Relaxed surfaces of Al4Ga2O9 (P-3c1)

Miller indices refer to the conventional cell with roughly a = 4.8 Å, c = 13.1 Å. A slab's termination, or an adsorbate's site, needn't be the most stable one. Unless it was free, the lattice is the bulk crystal's, which may come from another functional.

A (0001) slab (8 Al, 4 Ga and 18 O atoms), relaxed in r2SCAN with the first 11 atoms held:
30
Lattice="4.8343 0 0 -2.4172 4.1866 0 0 0 26.5546" pbc="T T F"
Al 2.417 1.396 11.319
O 1.527 0 12.164
O -0.764 1.323 12.164
O 1.653 2.864 12.164
Al 0 2.791 13.008
Ga 0 0 13.547
O 0.764 1.555 14.373
O -1.453 2.747 14.373
O 0.689 4.071 14.373
Al 2.417 1.396 15.214
Al 0 2.791 15.69
Ga 0 0 7.601
O -0.841 1.537 7.794
O 1.507 2.69 7.794
O -0.666 4.147 7.794
Al 2.417 1.396 8.683
Al 0 2.791 8.942
O 3.114 0.096 9.941
O 0.943 1.441 9.941
O 3.194 2.649 9.941
Ga 0 0 10.8
O 1.715 0.097 16.554
O 3.893 1.436 16.554
O 1.644 2.653 16.554
Ga 0 0 17.564
Al 2.417 1.396 17.855
O 3.263 0.066 18.75
O 0.843 1.328 18.75
O 3.146 2.793 18.75
Al 0 2.791 18.877

A (0001) slab (8 Al, 4 Ga and 18 O atoms), relaxed in r2SCAN:
30
Lattice="4.8343 0 0 -2.4172 4.1866 0 0 0 26.6178" pbc="T T F"
Al 0 2.791 7.746
O 3.177 0.112 7.818
O 0.926 1.379 7.818
O 3.149 2.695 7.818
Ga 0 0 8.67
Al 2.417 1.396 8.993
O -0.772 1.353 10.003
O 1.631 2.841 10.003
O -0.859 4.178 10.003
Al 0 2.791 10.902
Ga 0 0 11.381
O 0.759 1.55 12.232
O -1.454 2.755 12.232
O 0.696 4.069 12.232
Al 2.417 1.396 13.053
Al 0 2.791 13.564
O 1.721 0.118 14.386
O 3.872 1.432 14.386
O 1.658 2.637 14.386
Ga 0 0 15.237
Al 2.417 1.396 15.715
O 3.276 0.008 16.614
O 0.786 1.345 16.614
O 3.189 2.833 16.614
Al 0 2.791 17.624
Ga 0 0 17.948
O -0.732 1.491 18.8
O 1.491 2.807 18.8
O -0.76 4.075 18.8
Al 2.417 1.396 18.872

A (01-12) slab (24 Al, 12 Ga and 54 O atoms), relaxed in r2SCAN:
90
Lattice="4.8343 0 0 0 15.5924 0 0 0 23.2351" pbc="T T F"
O 1.634 4.407 7.018
O 0.692 7.058 7.032
O 0.783 12.203 7.018
O 1.725 14.854 7.032
O 0.816 1.847 7.095
O 1.601 9.644 7.095
Ga 2.261 6.159 7.404
Ga 0.156 13.956 7.404
Al 2.297 0.943 7.477
Al 0.156 3.521 7.487
Al 0.12 8.739 7.477
Al 2.261 11.317 7.487
O 3.407 2.394 7.949
O 3.845 10.19 7.949
O 3.943 5.015 7.981
O 3.367 7.659 8.017
O 3.308 12.811 7.981
O 3.885 15.455 8.017
Al 0.005 1.297 8.76
Ga 2.454 3.864 8.778
Al 4.799 6.49 8.76
Al 2.412 9.093 8.76
Ga 4.797 11.66 8.778
Al 2.453 14.286 8.76
O 1.665 0.538 9.177
O 0.702 3.124 9.23
O 1.627 5.766 9.236
O 0.753 8.334 9.177
O 1.716 10.921 9.23
O 0.79 13.562 9.236
O 4.144 1.405 10.506
O 4.042 6.564 10.476
O 3.108 9.201 10.506
O 3.209 14.36 10.476
O 3.186 3.995 10.563
O 4.065 11.792 10.563
Ga 2.432 0.644 10.902
Al 0.003 3.197 10.919
Al 2.396 5.813 10.896
Ga 4.82 8.441 10.902
Al 2.415 10.993 10.919
Al 0.021 13.609 10.896
O 0.964 4.636 11.585
O 1.509 7.27 11.618
O 1.453 12.432 11.585
O 0.908 15.067 11.618
O 1.453 2.109 11.65
O 0.964 9.905 11.65
Al 0.021 0.932 12.339
Al 2.415 3.548 12.316
Ga 4.82 6.1 12.333
Al 2.396 8.728 12.339
Al 0.003 11.344 12.316
Ga 2.432 13.897 12.333
O 4.065 2.749 12.672
O 3.108 5.34 12.729
O 3.186 10.546 12.672
O 4.144 13.136 12.729
O 3.209 0.181 12.76
O 4.042 7.977 12.76
O 0.79 0.979 13.999
O 1.716 3.62 14.005
O 1.627 8.775 13.999
O 0.702 11.417 14.005
O 0.753 6.207 14.058
O 1.665 14.003 14.058
Al 2.453 0.255 14.475
Ga 4.797 2.881 14.457
Al 2.412 5.448 14.475
Al 4.799 8.051 14.475
Ga 2.454 10.677 14.457
Al 0.005 13.244 14.475
O 3.367 6.882 15.218
O 3.885 14.678 15.218
O 3.308 1.73 15.254
O 3.845 4.351 15.286
O 3.943 9.526 15.254
O 3.407 12.147 15.286
Al 2.261 3.224 15.748
Al 0.156 11.02 15.748
Ga 0.156 0.585 15.831
Al 0.12 5.802 15.758
Ga 2.261 8.382 15.831
Al 2.297 13.598 15.758
O 1.601 4.897 16.14
O 0.816 12.694 16.14
O 0.783 2.338 16.217
O 0.692 7.483 16.203
O 1.634 10.134 16.217
O 1.725 15.279 16.203

A (11-22) slab (40 Al, 20 Ga and 90 O atoms), relaxed in r2SCAN:
150
Lattice="8.3733 0 0 0 14.0136 0 0 0 25.8664" pbc="T T F"
O 2.888 10.743 7.011
O 5.968 10.982 7.324
O 5.569 8.524 7.487
O 0.001 10.891 7.484
Al 7.116 9.478 7.602
Ga 4.389 10.032 7.627
O 3.947 5.629 7.855
O 1.134 5.703 7.929
O 0.011 8.226 7.914
O 6.326 5.943 7.957
Al 1.523 7.382 8.059
O 3.095 8.092 8.061
Al 1.626 10.982 8.147
Ga 8.356 2.535 8.325
Al 4.802 7.118 8.282
O 3.978 3.353 8.418
Al 5.364 4.479 8.428
Al 2.605 4.65 8.47
O 6.78 3.27 8.621
Al 7.065 11.694 8.582
O 2.659 0.587 8.742
O 8.127 0.808 8.747
O 1.511 3.232 8.784
O 5.239 0.781 8.861
Ga 7.801 6.057 8.995
Ga 4.086 13.332 9.239
O 2.547 12.185 9.354
Al 1.213 13.82 9.394
Ga 3.811 1.919 9.497
O 6.993 10.012 9.458
O 0.042 12.433 9.496
O 1.605 9.875 9.583
O 4.138 9.964 9.622
O 5.622 12.212 9.674
Al 6.627 1.157 9.891
Al 2.978 8.501 9.879
O 1.487 7.378 10.029
Ga 0.035 8.845 10.029
O 5.595 4.826 10.185
O 4.295 7.277 10.164
O 7.245 7.365 10.224
O 2.596 4.947 10.302
O 0.025 4.893 10.386
Al 5.6 10.459 10.595
Al 1.402 3.459 10.661
Al 2.78 10.935 10.733
Al 6.919 3.799 10.81
O 8.252 2.431 10.883
O 5.752 2.335 10.98
O 2.765 2.285 11.078
O 4.111 13.912 11.077
O 1.272 0.019 11.181
Ga 4.247 5.522 11.207
O 6.974 13.986 11.197
Al 1.402 6.019 11.362
Ga 8.331 12.452 11.418
Al 5.53 12.926 11.619
O 2.813 9.184 11.658
O 4.289 11.415 11.706
O 5.78 9.074 11.821
O 6.784 11.412 11.798
O 8.3 9.074 11.926
O 1.441 11.365 11.933
Al 7.003 7.511 11.996
Al 2.813 0.59 12.114
Ga 8.339 1.07 12.286
Ga 4.257 8.051 12.269
O 1.461 4.178 12.392
O 2.898 6.551 12.389
O 5.54 6.492 12.451
O 4.32 4.094 12.639
O 6.823 4.058 12.634
O 0.052 6.466 12.565
Al 5.53 2.562 12.786
Al 1.406 9.662 12.842
Al 6.967 10.027 13.024
Al 2.843 3.113 13.08
O 1.55 1.617 13.232
O 4.054 1.581 13.227
O 8.321 13.222 13.301
O 2.834 13.197 13.415
O 6.912 1.497 13.475
O 5.476 13.138 13.477
Ga 0.034 4.605 13.58
Ga 4.117 11.638 13.598
Al 5.56 5.085 13.752
O 6.933 8.324 13.934
O 0.073 10.614 13.94
Al 1.37 12.178 13.87
O 2.593 10.614 14.046
O 1.589 8.277 14.068
Al 2.844 6.763 14.248
O 4.084 8.273 14.16
O 5.56 10.505 14.209
Ga 0.042 7.237 14.448
Al 6.971 13.669 14.504
Ga 4.127 0.153 14.659
O 1.399 5.703 14.669
O 7.102 5.656 14.685
O 5.608 3.39 14.788
O 4.263 5.777 14.79
O 2.622 3.34 14.886
O 0.121 3.245 14.983
Al 1.454 1.876 15.057
Al 5.593 8.754 15.134
Al 6.971 2.216 15.206
Al 2.773 9.229 15.272
O 8.348 0.782 15.48
O 5.777 0.728 15.565
O 1.128 12.324 15.642
O 2.778 0.849 15.682
O 4.078 12.411 15.703
Ga 8.338 10.844 15.837
O 6.887 12.311 15.837
Al 1.746 4.518 15.975
Al 5.395 11.188 15.987
O 2.751 7.476 16.192
O 4.236 9.725 16.244
O 6.768 9.814 16.284
Ga 4.562 3.756 16.37
O 8.331 7.256 16.371
O 1.38 9.677 16.409
Al 7.16 5.868 16.472
O 5.826 7.504 16.512
Ga 4.287 6.357 16.628
Ga 0.572 13.632 16.871
O 3.134 4.894 17.005
O 6.862 2.443 17.082
O 0.246 4.867 17.119
O 5.715 5.088 17.125
O 1.593 2.405 17.245
Al 1.308 7.994 17.284
Al 5.768 1.025 17.396
Al 3.01 1.196 17.439
O 4.395 2.322 17.448
Ga 0.017 3.14 17.541
Al 3.571 12.571 17.584
Al 6.747 8.706 17.719
O 5.279 11.596 17.806
Al 6.85 12.307 17.807
O 2.047 13.746 17.909
O 7.239 13.986 17.937
O 4.426 0.046 18.011
O 8.362 11.463 17.952
Ga 3.985 9.657 18.24
Al 1.257 10.21 18.265
O -0.001 8.797 18.382
O 2.805 11.164 18.379
O 2.405 8.707 18.543
O 5.485 8.946 18.855

A (11-23) slab (40 Al, 20 Ga and 90 O atoms), relaxed in r2SCAN:
150
Lattice="8.3733 0 0 4.1866 15.0198 0 0 0 24.2943" pbc="T T F"
Ga 4.271 4.896 7.576
O 8.233 8.099 7.637
O 5.429 8.181 7.621
O 6.884 13.274 7.569
Al 7.09 14.965 7.562
O 4.011 3.142 7.671
O 6.863 3.102 7.655
O 10.66 8.217 7.689
O 9.709 10.775 7.668
O 9.875 13.199 7.745
O 1.088 3.167 7.782
O 8.197 5.749 7.761
O 3.958 13.165 7.824
O 6.8 0.656 7.934
Ga 8.281 1.716 7.942
Al 11.149 11.805 7.928
O 1.336 0.421 8.025
O 2.635 5.492 8.028
Al 9.625 6.766 7.955
Al 6.863 7.063 8.041
Al 5.69 9.839 8.005
O 4.102 10.517 8.038
Ga 8.384 12.169 8.027
O 4.304 0.682 8.051
Al 5.528 2.028 8.116
O 5.726 5.648 8.139
O 7.167 10.659 8.141
Al 9.264 9.28 8.408
Ga 8.039 4.19 8.661
Ga 3.738 8.368 8.748
Al 2.476 3.429 8.842
Al 5.381 13.499 8.785
Al 11.029 14.141 8.823
O 9.791 6.97 9.742
O 11.098 12.129 9.774
O 2.791 2.007 9.929
O 8.353 2.019 9.865
O 6.807 7.076 9.898
O 5.713 12.097 9.924
Ga 4.206 0.507 10.015
O 5.472 2.076 9.961
Al 5.607 5.559 10.011
O 4.243 6.999 9.959
O 5.647 9.506 9.977
Al 7.129 10.62 10.022
O 8.263 12.115 9.982
O 4.276 14.44 10.031
O 1.568 4.386 10.143
O 4.087 4.494 10.059
O 8.466 9.379 10.092
O 6.792 14.446 10.087
Al 1.343 0.904 10.249
Al 2.752 5.854 10.2
O 3 9.424 10.155
Ga 4.159 10.965 10.196
O 6.963 4.339 10.263
O 9.831 14.342 10.303
Ga 8.44 7.502 10.884
Al 7.011 2.496 10.974
Al 9.784 12.52 10.961
Al 5.596 7.958 11.107
Ga 4.165 2.951 11.217
Al 6.953 12.938 11.178
O 5.649 6.01 11.841
Al 2.792 9.353 11.943
O 6.981 11.038 11.866
Ga 4.103 14.324 11.908
O 7.041 0.905 12.043
O 4.147 0.962 11.953
Al 1.342 4.346 11.959
O 2.64 5.847 12.038
O 8.507 5.881 12.047
O 9.951 10.944 11.996
O 1.301 0.819 12.095
O 4.108 10.867 12.109
O 8.24 3.304 12.247
O 7.073 8.366 12.2
O 8.452 13.338 12.186
O 5.733 3.337 12.257
Al 7.031 4.839 12.335
O 4.226 8.223 12.341
O 9.705 8.28 12.251
O 10.982 13.261 12.298
Ga 8.457 9.88 12.386
O 5.579 13.167 12.428
Al 9.768 14.851 12.351
O 2.724 3.175 12.453
Ga 4.208 6.234 13.077
Al 5.606 11.267 13.116
Al 2.777 1.227 13.187
Al 9.735 6.689 13.32
Al 11.149 11.685 13.333
Ga 8.306 1.683 13.41
O 1.411 4.846 14.031
Al 7.03 8.281 14.045
O 11.102 9.863 13.991
Al 5.621 3.331 14.094
Ga 8.401 13.239 14.098
O 9.56 14.78 14.139
O 4.286 4.691 14.235
O 6.805 4.799 14.151
O 5.768 9.759 14.208
O 12.467 14.825 14.202
O 4.131 2.186 14.335
Al 2.766 3.626 14.283
O 2.901 7.109 14.334
Ga 4.168 8.678 14.279
O 8.284 9.764 14.263
O 4.297 12.09 14.312
Al 5.431 13.585 14.272
O 6.913 14.699 14.318
O 1.566 2.109 14.396
O 5.582 7.177 14.366
O 8.394 7.166 14.429
O 6.847 12.108 14.371
O 9.836 12.076 14.521
O 6.955 2.215 14.552
Ga 4.636 0.816 15.546
Al 5.897 5.755 15.452
Al 9.904 10.064 15.471
Al 7.179 10.705 15.51
Ga 8.707 4.995 15.633
Al 11.67 14.924 15.886
O 2.647 3.537 16.156
Al 2.845 7.157 16.178
O 4.07 8.503 16.244
O 5.393 13.545 16.153
Al 1.51 2.122 16.253
Al 7.122 2.419 16.34
O 5.738 3.693 16.267
O 7.037 8.764 16.27
Ga 4.176 12.035 16.267
O 8.457 13.688 16.257
Al 6.87 14.366 16.289
Ga 8.466 7.469 16.352
O 9.946 8.529 16.36
Al 9.784 12.399 16.366
O 8.549 3.436 16.533
O 7.285 6.018 16.512
O 8.602 11.04 16.47
O 11.058 11.005 16.549
O 6.086 0.968 16.605
O 4.362 6.043 16.623
O 9.883 6.082 16.639
O 11.224 13.429 16.627
O 2.944 1.004 16.673
O 8.514 1.086 16.658
Ga 4.102 4.289 16.718
Al 5.47 9.239 16.733
O 5.676 10.93 16.725
